Relaxed structures from a DFT study of a free-standing (111) film of 8 cation layers cut from polar orthorhombic (Pca21) Hf0.5Zr0.5O2; polar axis c, Hf and Zr in alternate planes, with 4 H2O taken up on each face and 1 × (H⁺ taken off on the positive face and H⁺ added on the negative face) per 45 Å² cell

They can include metastable forms, forms that only their symmetry keeps from distorting, and reference structures, such as a clean host or a free molecule. Many lattices were held, and may come from another functional. Learned potentials proposed many of the starting structures, and made any amorphous part.

A film (16 H, 16 Hf, 72 O and 16 Zr atoms), relaxed in r2SCAN+rVV10:
120
Lattice="7.1419 0 0 3.5415 6.3552 0 0 0 41.9" pbc="T T F"
H 2.956 5.124 6.983
H 4.887 1.769 7.159
O 3.403 4.394 7.425
H 2.308 3.359 7.495
H 7.847 3.236 7.555
H 5.856 4.917 7.552
O 5.704 1.835 7.667
H 5.884 2.847 7.742
O 8.664 2.737 7.752
H 0.61 0.508 7.872
O 6.371 4.264 8.035
O 0.988 0.173 8.695
O 8.709 5.746 8.954
O 3.671 2.565 9.281
Zr 3.436 4.735 9.526
Hf 5.26 1.281 9.831
Zr 1.854 1.759 9.816
Hf 7.183 4.616 9.933
O 6.933 2.514 9.951
O 3.356 0.282 10.464
O 9.037 3.763 10.625
O 5.134 4.592 10.684
O 6.498 0.034 11.001
O 4.663 2.032 11.775
O 1.619 1.466 11.862
O 7.235 4.642 12.144
Zr 3.478 0.467 12.607
Zr 5.348 3.722 12.645
Hf 8.81 3.378 12.796
Hf 7.169 0.261 12.869
O 3.353 4.503 12.917
O 6.963 2.307 13.398
O 5.428 5.791 13.552
O 5.188 0.183 13.675
O 2.856 2.054 13.963
O 8.19 4.082 14.708
O 5.157 3.453 14.781
O 7.253 0.301 15.124
Zr 7.026 2.48 15.528
Zr 8.924 5.731 15.64
Hf 5.226 5.374 15.708
O 3.365 0.165 15.839
Hf 3.588 2.278 15.833
O 3.375 4.32 16.348
O 5.441 1.447 16.509
O 1.594 2.219 16.624
O 6.41 4.068 16.9
O 8.712 5.468 17.746
O 4.612 6.089 17.651
O 3.664 2.313 18.068
Zr 3.446 4.496 18.485
Zr 1.786 1.386 18.579
Hf 5.238 1.037 18.667
O 6.917 2.182 18.794
Hf 7.141 4.291 18.775
O 6.93 6.334 19.298
O 8.997 3.463 19.456
O 5.152 4.23 19.572
O 9.973 6.085 19.849
O 4.628 1.75 20.6
O 1.583 1.128 20.693
O 7.219 4.329 21.014
Zr 3.46 0.157 21.433
Zr 5.346 3.404 21.526
Hf 8.796 3.053 21.611
O 3.335 4.197 21.736
Hf 3.555 6.305 21.725
O 6.943 1.995 22.245
O 5.412 5.48 22.406
O 8.707 6.246 22.523
O 2.851 1.746 22.791
O 8.188 3.766 23.546
O 5.14 3.148 23.64
O 3.63 6.34 23.963
Zr 7.012 2.17 24.372
Zr 8.898 5.417 24.487
Hf 5.205 5.069 24.559
Hf 3.577 1.971 24.667
O 6.886 6.214 24.695
O 3.358 4.006 25.203
O 5.424 1.144 25.35
O 1.582 1.896 25.447
O 6.424 3.768 25.729
O 4.584 5.767 26.5
O 8.717 5.175 26.604
O 3.648 2.014 26.902
Zr 1.773 1.08 27.387
Zr 3.435 4.185 27.351
Hf 5.216 0.747 27.528
O 6.907 1.863 27.609
Hf 7.128 3.972 27.601
O 6.887 6.02 28.084
O 1.824 3.138 28.278
O 5.168 3.876 28.405
O 9.941 5.793 28.731
O 1.575 0.814 29.502
O 4.536 1.447 29.468
O 7.285 4.101 29.893
Zr 6.917 6.181 30.194
Hf 1.592 2.695 30.419
Zr 5.339 3.132 30.421
O 3.229 3.894 30.57
Hf 3.534 6.027 30.59
O 6.862 1.757 30.952
O 5.334 5.175 31.062
O 8.656 6.006 31.548
O 2.703 1.294 31.68
H 5.128 0.452 32.093
H 3.388 1.784 32.183
H 8.477 4.525 32.426
O 4.812 2.739 32.506
O 8.505 3.543 32.492
H 4.249 3.468 32.798
H 4.893 6.344 32.83
O 3.937 6.2 32.934
H 7.825 3.185 33.109
H 7.209 0.669 33.366
H 5.885 2.456 33.433
O 6.734 2.209 33.991
H 6.523 2.345 34.917

A film (16 H, 16 Hf, 72 O and 16 Zr atoms), relaxed in r2SCAN+rVV10:
120
Lattice="7.1419 0 0 3.5415 6.3552 0 0 0 41.9" pbc="T T F"
H 3.837 3.812 6.994
O 3.153 4.43 7.278
H 2.327 3.864 7.447
H 5.683 2.609 7.642
O 5.835 1.674 7.84
H 7.532 2.791 7.783
H 5.676 5.337 7.83
H 8.723 5.896 7.882
H 7.292 0.831 8.128
O 8.27 3.207 8.253
O 5.736 4.531 8.358
O 0.841 0.392 8.69
O 8.745 5.762 8.838
O 3.698 2.666 9.229
Zr 3.615 4.798 9.558
Hf 5.254 1.383 9.842
Zr 1.891 1.859 9.828
Hf 7.175 4.559 9.936
O 6.808 2.611 10.309
O 3.399 0.296 10.366
O 9.123 3.826 10.649
O 5.106 4.729 10.851
O 6.398 0.01 10.979
O 1.622 1.445 11.83
O 4.531 2.108 11.778
O 7.277 4.677 12.124
Zr 3.481 0.459 12.575
Zr 5.393 3.705 12.679
Hf 7.176 0.241 12.845
Hf 8.837 3.383 12.791
O 3.349 4.522 12.994
O 6.973 2.303 13.375
O 5.453 5.781 13.553
O 5.187 0.226 13.661
O 2.822 2.037 13.968
O 8.168 4.095 14.688
O 5.167 3.438 14.776
O 7.265 0.304 15.094
Zr 7.039 2.471 15.517
Zr 8.935 5.732 15.616
Hf 5.235 5.373 15.697
O 3.373 0.163 15.846
Hf 3.594 2.269 15.819
O 3.381 4.318 16.324
O 5.456 1.438 16.494
O 1.6 2.227 16.616
O 6.409 4.06 16.888
O 4.611 6.092 17.631
O 8.721 5.46 17.724
O 3.675 2.311 18.048
Zr 3.453 4.492 18.464
Hf 5.248 1.03 18.649
Zr 1.797 1.383 18.565
O 6.926 2.177 18.783
Hf 7.151 4.285 18.757
O 6.938 6.33 19.278
O 9.008 3.457 19.439
O 5.159 4.23 19.555
O 9.977 6.078 19.833
O 4.634 1.746 20.582
O 1.591 1.122 20.676
O 7.228 4.325 20.996
Zr 3.469 0.152 21.415
Zr 5.353 3.401 21.507
Hf 8.804 3.048 21.596
O 3.343 4.192 21.721
Hf 3.561 6.299 21.71
O 6.95 1.99 22.227
O 5.42 5.475 22.391
O 8.713 6.241 22.509
O 2.858 1.74 22.776
O 8.195 3.761 23.53
O 5.147 3.144 23.623
O 3.636 6.334 23.948
Zr 7.017 2.165 24.354
Hf 5.21 5.063 24.546
Zr 8.904 5.411 24.477
Hf 3.583 1.966 24.653
O 6.892 6.209 24.683
O 3.364 4 25.193
O 5.431 1.14 25.337
O 1.587 1.89 25.433
O 6.432 3.762 25.715
O 4.59 5.761 26.488
O 8.723 5.171 26.593
O 3.653 2.008 26.891
Zr 3.441 4.18 27.344
Zr 1.778 1.075 27.373
Hf 5.221 0.743 27.517
O 6.912 1.858 27.597
Hf 7.134 3.968 27.589
O 6.893 6.015 28.074
O 1.828 3.133 28.266
O 5.174 3.871 28.394
O 9.947 5.789 28.72
O 1.581 0.81 29.49
O 4.542 1.442 29.458
O 7.29 4.096 29.883
Zr 6.922 6.176 30.185
Hf 1.597 2.69 30.408
Zr 5.345 3.127 30.41
O 3.234 3.889 30.558
Hf 3.54 6.023 30.581
O 6.867 1.752 30.942
O 5.34 5.171 31.053
O 8.661 6.001 31.539
O 2.707 1.289 31.669
H 5.133 0.446 32.085
H 3.392 1.779 32.172
H 8.482 4.519 32.417
O 4.817 2.734 32.494
O 8.51 3.538 32.481
H 4.255 3.464 32.788
H 4.898 6.339 32.822
O 3.942 6.193 32.927
H 7.831 3.179 33.098
H 7.214 0.663 33.358
H 5.89 2.45 33.422
O 6.738 2.203 33.98
H 6.527 2.339 34.906

A film (16 H, 16 Hf, 72 O and 16 Zr atoms), relaxed in r2SCAN+rVV10:
120
Lattice="7.1419 0 0 3.5415 6.3552 0 0 0 41.9" pbc="T T F"
H 3.802 3.717 7
O 3.147 4.373 7.269
H 6.345 1.246 7.404
H 2.303 3.838 7.441
O 5.724 1.869 7.796
H 7.467 2.764 7.849
H 5.757 3.678 7.91
H 8.642 5.788 7.861
H 5.032 6.215 8.076
O 8.226 3.217 8.256
O 5.72 4.535 8.383
O 0.891 0.335 8.683
O 8.736 5.765 8.819
O 3.663 2.656 9.244
Zr 3.602 4.789 9.563
Hf 5.253 1.396 9.803
Zr 1.864 1.859 9.83
Hf 7.162 4.561 9.935
O 6.827 2.583 10.302
O 3.407 0.292 10.366
O 9.108 3.836 10.654
O 6.43 0.021 10.93
O 5.101 4.717 10.857
O 1.627 1.45 11.83
O 4.552 2.097 11.762
O 7.265 4.671 12.126
Zr 3.482 0.459 12.564
Zr 5.387 3.7 12.677
Hf 7.176 0.242 12.828
Hf 8.832 3.387 12.789
O 3.345 4.527 12.981
O 6.974 2.3 13.373
O 5.448 5.789 13.546
O 5.193 0.216 13.641
O 2.837 2.045 13.956
O 8.17 4.096 14.685
O 5.168 3.444 14.773
O 7.263 0.307 15.086
Zr 7.039 2.474 15.513
Zr 8.936 5.736 15.607
Hf 5.236 5.38 15.689
O 3.376 0.167 15.833
Hf 3.594 2.274 15.813
O 3.381 4.323 16.318
O 5.455 1.443 16.486
O 1.602 2.228 16.607
O 6.41 4.066 16.882
O 4.613 6.098 17.625
O 8.722 5.467 17.717
O 3.675 2.317 18.042
Zr 3.454 4.499 18.456
Hf 5.249 1.036 18.642
Zr 1.797 1.389 18.559
Hf 7.151 4.292 18.75
O 6.926 2.183 18.774
O 6.938 6.337 19.271
O 9.008 3.464 19.432
O 5.159 4.237 19.548
O 9.979 6.085 19.826
O 4.635 1.752 20.576
O 1.591 1.13 20.67
O 7.228 4.332 20.989
Zr 3.469 0.16 21.409
Zr 5.352 3.409 21.5
Hf 8.804 3.056 21.589
O 3.343 4.2 21.714
Hf 3.561 6.307 21.703
O 6.95 1.998 22.22
O 5.419 5.483 22.384
O 8.713 6.248 22.503
O 2.858 1.749 22.769
O 8.195 3.769 23.524
O 5.147 3.152 23.617
O 3.635 6.343 23.942
Zr 7.017 2.174 24.347
Hf 5.21 5.072 24.54
Zr 8.904 5.42 24.471
Hf 3.583 1.975 24.647
O 6.891 6.217 24.677
O 3.364 4.009 25.186
O 5.43 1.148 25.33
O 1.586 1.899 25.426
O 6.431 3.771 25.709
O 4.59 5.77 26.482
O 8.722 5.18 26.587
O 3.653 2.018 26.885
Zr 3.44 4.188 27.337
Zr 1.777 1.083 27.366
Hf 5.221 0.751 27.511
O 6.912 1.866 27.591
Hf 7.133 3.976 27.583
O 6.892 6.024 28.067
O 1.827 3.142 28.26
O 5.173 3.88 28.388
O 9.946 5.797 28.714
O 1.58 0.818 29.484
O 4.541 1.451 29.452
O 7.289 4.105 29.877
Zr 6.921 6.185 30.179
Hf 1.596 2.699 30.401
Zr 5.344 3.135 30.404
O 3.233 3.897 30.552
Hf 3.539 6.031 30.574
O 6.867 1.76 30.937
O 5.339 5.179 31.047
O 8.66 6.01 31.533
O 2.706 1.298 31.662
H 5.132 0.455 32.079
H 3.391 1.788 32.166
H 8.48 4.528 32.411
O 4.816 2.743 32.488
O 8.508 3.546 32.475
H 4.254 3.472 32.782
H 4.894 6.339 32.817
O 3.938 6.197 32.921
H 7.83 3.186 33.092
H 7.211 0.668 33.352
H 5.889 2.456 33.416
O 6.737 2.207 33.974
H 6.525 2.342 34.9
